Relaxed structures from a DFT study of Se on C's site in C (Fd-3m)

They can include metastable forms and reference structures, such as a clean host or a free molecule. Learned potentials proposed many of the starting structures, and made any amorphous part.

A periodic cell (C255Se), relaxed in r2SCAN:
256
Lattice="-7.1201 7.1201 7.1201 7.1201 -7.1201 7.1201 7.1201 7.1201 -7.1201" pbc="T T T"
C 6.227 6.225 -6.223
C 7.114 5.342 -5.339
C 5.339 7.118 -5.336
C 6.228 4.449 -4.448
C 4.452 6.23 -4.446
C 3.566 3.562 -3.556
C 7.118 3.56 -3.56
C 5.342 5.34 -3.558
C 3.567 7.127 -3.559
C 2.682 2.676 -2.663
C 6.23 2.67 -2.669
C 8.01 4.449 -2.673
C 4.455 4.452 -2.668
C 2.685 6.245 -2.67
C 6.23 6.23 -2.67
C 4.452 8.014 -2.672
C 3.566 1.784 -1.778
C 7.118 1.779 -1.78
C 1.808 3.575 -1.765
C 5.343 3.561 -1.779
C 8.905 3.553 -1.787
C 3.569 5.346 -1.778
C 7.121 5.338 -1.78
C 1.785 7.128 -1.782
C 5.341 7.121 -1.782
C 3.557 8.904 -1.786
C 2.678 0.896 -0.886
C 6.228 0.892 -0.891
C 9.751 0.867 -0.852
C 4.455 2.672 -0.888
C 8.01 2.666 -0.89
C 6.231 4.449 -0.891
C 2.686 4.458 -0.882
C 0.898 6.242 -0.886
C 4.453 6.232 -0.892
C 2.665 8.016 -0.898
C 0.939 2.675 -0.841
C 0.001 -0.002 0.005
C 3.561 0.008 -0.006
C 7.114 0 0.002
C 10.67 -0.018 0.022
C 1.806 1.785 0.026
C 5.342 1.782 0.001
C 8.884 1.772 0.015
C 0.017 3.569 0.022
C 3.569 3.562 0.007
C 7.121 3.559 -0.001
C 1.786 5.345 0.005
C 5.341 5.337 -0.002
C -0.001 7.125 0.002
C 3.557 7.121 -0.007
C 1.753 8.905 -0.027
C 2.621 9.795 0.84
C 2.665 -0.878 0.881
C 6.226 -0.883 0.886
C 9.785 -0.899 0.903
C 0.894 0.892 0.897
C 4.452 0.893 0.89
C 8 0.89 0.899
C 11.568 0.884 0.897
C -0.885 2.671 0.897
C 2.685 2.67 0.906
C 6.23 2.67 0.891
C 9.79 2.666 0.889
C 4.453 4.448 0.893
C 8.011 4.448 0.888
C 0.898 4.454 0.903
C -0.891 6.239 0.899
C 2.671 6.231 0.892
C 6.225 6.223 0.883
C 0.882 8.012 0.886
C 4.44 8.017 0.871
C 0.877 11.574 0.881
C 3.507 8.922 1.7
C 3.55 -1.758 1.763
C 7.121 -1.775 1.779
C 10.681 -1.786 1.789
C 1.777 0.005 1.781
C 5.339 0.004 1.778
C 8.897 0 1.785
C 0.001 1.78 1.784
C 3.567 1.781 1.788
C 7.115 1.779 1.784
C 10.679 1.779 1.781
C -1.78 3.56 1.781
C 1.785 3.558 1.789
C 5.341 3.558 1.782
C 8.9 3.559 1.778
C -0.001 5.342 1.785
C 3.557 5.333 1.782
C 7.119 5.338 1.781
C -1.781 7.124 1.784
C 1.774 7.118 1.779
C 5.329 7.111 1.771
C -0.005 8.9 1.779
C -1.782 10.672 1.788
C 1.757 10.689 1.763
C 2.631 -2.632 2.648
C 6.233 -2.655 2.666
C 9.798 -2.666 2.676
C 0.88 -0.881 2.671
C 4.448 -0.884 2.664
C 8.014 -0.883 2.673
C -0.893 0.891 2.672
C 2.67 0.89 2.672
C 6.227 0.892 2.672
C 9.79 0.892 2.671
C 0.889 2.667 2.674
C 4.452 2.667 2.674
C 8.009 2.67 2.669
C -0.893 4.449 2.671
C 2.665 4.441 2.676
C 6.229 4.445 2.67
C 0.882 6.225 2.673
C 4.44 6.211 2.677
C -0.893 8.011 2.672
C 2.654 8.006 2.666
C -2.668 9.787 2.674
C 0.883 9.791 2.664
C 7.2 -3.508 3.582
C 1.764 -1.765 3.553
C 5.346 -1.773 3.554
C 8.926 -1.754 3.565
C -0.005 0.004 3.56
C 3.559 0.001 3.56
C 7.121 0.004 3.56
C -1.782 1.781 3.559
C 1.779 1.777 3.562
C 5.338 1.779 3.561
C 8.899 1.782 3.558
C -0.008 3.552 3.561
C 3.557 3.553 3.564
C 7.118 3.558 3.558
C -1.783 5.34 3.558
C 1.753 5.313 3.565
C 5.335 5.328 3.564
C 3.507 7.039 3.582
C -3.559 7.121 3.558
C -0.005 7.118 3.56
C -1.78 8.901 3.561
C 1.771 8.893 3.554
C 4.467 -2.674 4.432
C 2.67 -0.891 4.447
C 0.889 0.888 4.45
C 8.009 0.893 4.448
C -0.895 2.667 4.448
C 6.225 2.667 4.448
C 9.787 2.672 4.445
C 8.007 4.448 4.447
C -2.673 4.452 4.445
C -0.894 6.23 4.448
C -2.668 8.014 4.448
C 2.673 9.772 4.432
C 8.059 -2.622 4.455
C 6.235 -0.884 4.452
C 4.449 0.889 4.451
C 2.667 2.664 4.452
C 0.874 4.434 4.45
C 4.443 4.437 4.457
C 2.621 6.18 4.455
C 6.222 6.211 4.459
C 0.883 8.004 4.452
C 6.498 -4.287 4.614
C 4.286 7.741 4.614
C 3.566 -1.787 5.333
C 7.137 -1.758 5.35
C 1.78 -0.002 5.34
C 5.34 0.001 5.34
C -0.003 1.778 5.338
C 3.558 1.776 5.341
C 7.112 1.781 5.333
C 1.772 3.55 5.342
C -1.785 3.562 5.334
C 5.335 3.553 5.342
C 8.893 3.562 5.33
C -3.563 5.346 5.33
C -0.009 5.334 5.338
C 7.118 5.333 5.342
C -5.334 7.121 5.342
C -1.782 7.127 5.333
C 1.757 7.102 5.35
C 7.2 -5.319 5.393
C 5.394 -3.52 5.38
C 3.544 5.311 5.355
C 5.317 7.039 5.393
C 3.519 8.845 5.38
C 6.233 -6.234 6.245
C 4.467 -4.468 6.227
C 2.677 -2.678 6.222
C 0.891 -0.892 6.229
C 4.453 -0.891 6.23
C -0.891 0.89 6.225
C 2.67 0.887 6.229
C 6.227 0.89 6.229
C -2.678 2.676 6.218
C 0.887 2.666 6.228
C 4.447 2.664 6.233
C 7.994 2.67 6.214
C 2.661 4.433 6.239
C 6.223 4.441 6.234
C -4.459 4.458 6.213
C -0.897 4.454 6.222
C -2.671 6.245 6.214
C 0.877 6.221 6.234
C 6.252 -2.632 6.268
C 4.444 6.18 6.279
C 5.346 -5.347 7.128
C 3.566 -3.568 7.114
C 1.783 -1.784 7.117
C 5.347 -1.765 7.135
C -0.001 0 7.118
C 3.56 -0.002 7.119
C -1.785 1.784 7.108
C 1.782 1.778 7.118
C 5.337 1.777 7.121
C 3.557 3.55 7.127
C -3.576 3.575 7.091
C -0.002 3.562 7.113
C 7.111 3.558 7.115
C -5.346 5.345 7.113
C 1.774 5.333 7.125
C 5.334 5.313 7.146
C -1.786 5.366 7.093
C 4.453 -2.671 8.009
C 2.671 -0.892 8.008
C 0.896 0.894 8.003
C 4.449 0.888 8.011
C -0.898 2.679 7.991
C 2.671 2.666 8.013
C 6.226 2.667 8.01
C 0.887 4.448 8.012
C 4.449 4.434 8.026
C -2.676 4.498 7.96
C -1.803 3.612 8.82
C 3.56 -1.782 8.898
C 1.781 0 8.901
C 0.008 1.79 8.891
C 3.561 1.778 8.902
C 1.786 3.562 8.902
C -2.834 2.833 9.521
C -0.838 0.837 9.737
C 4.449 -4.45 9.789
C 2.67 -2.671 9.788
C 0.896 -0.897 9.794
C 4.449 -0.89 9.789
C 2.674 0.89 9.791
C 0.908 2.679 9.797
C -3.601 3.6 10.626
C 3.558 -3.56 10.677
C 1.782 -1.783 10.679
C 0.008 -0.009 10.69
C 1.791 1.784 10.684
Se -1.931 1.93 10.831
C 2.671 -0.888 11.567
C 0.908 0.897 11.579
C 0.888 -0.889 13.348
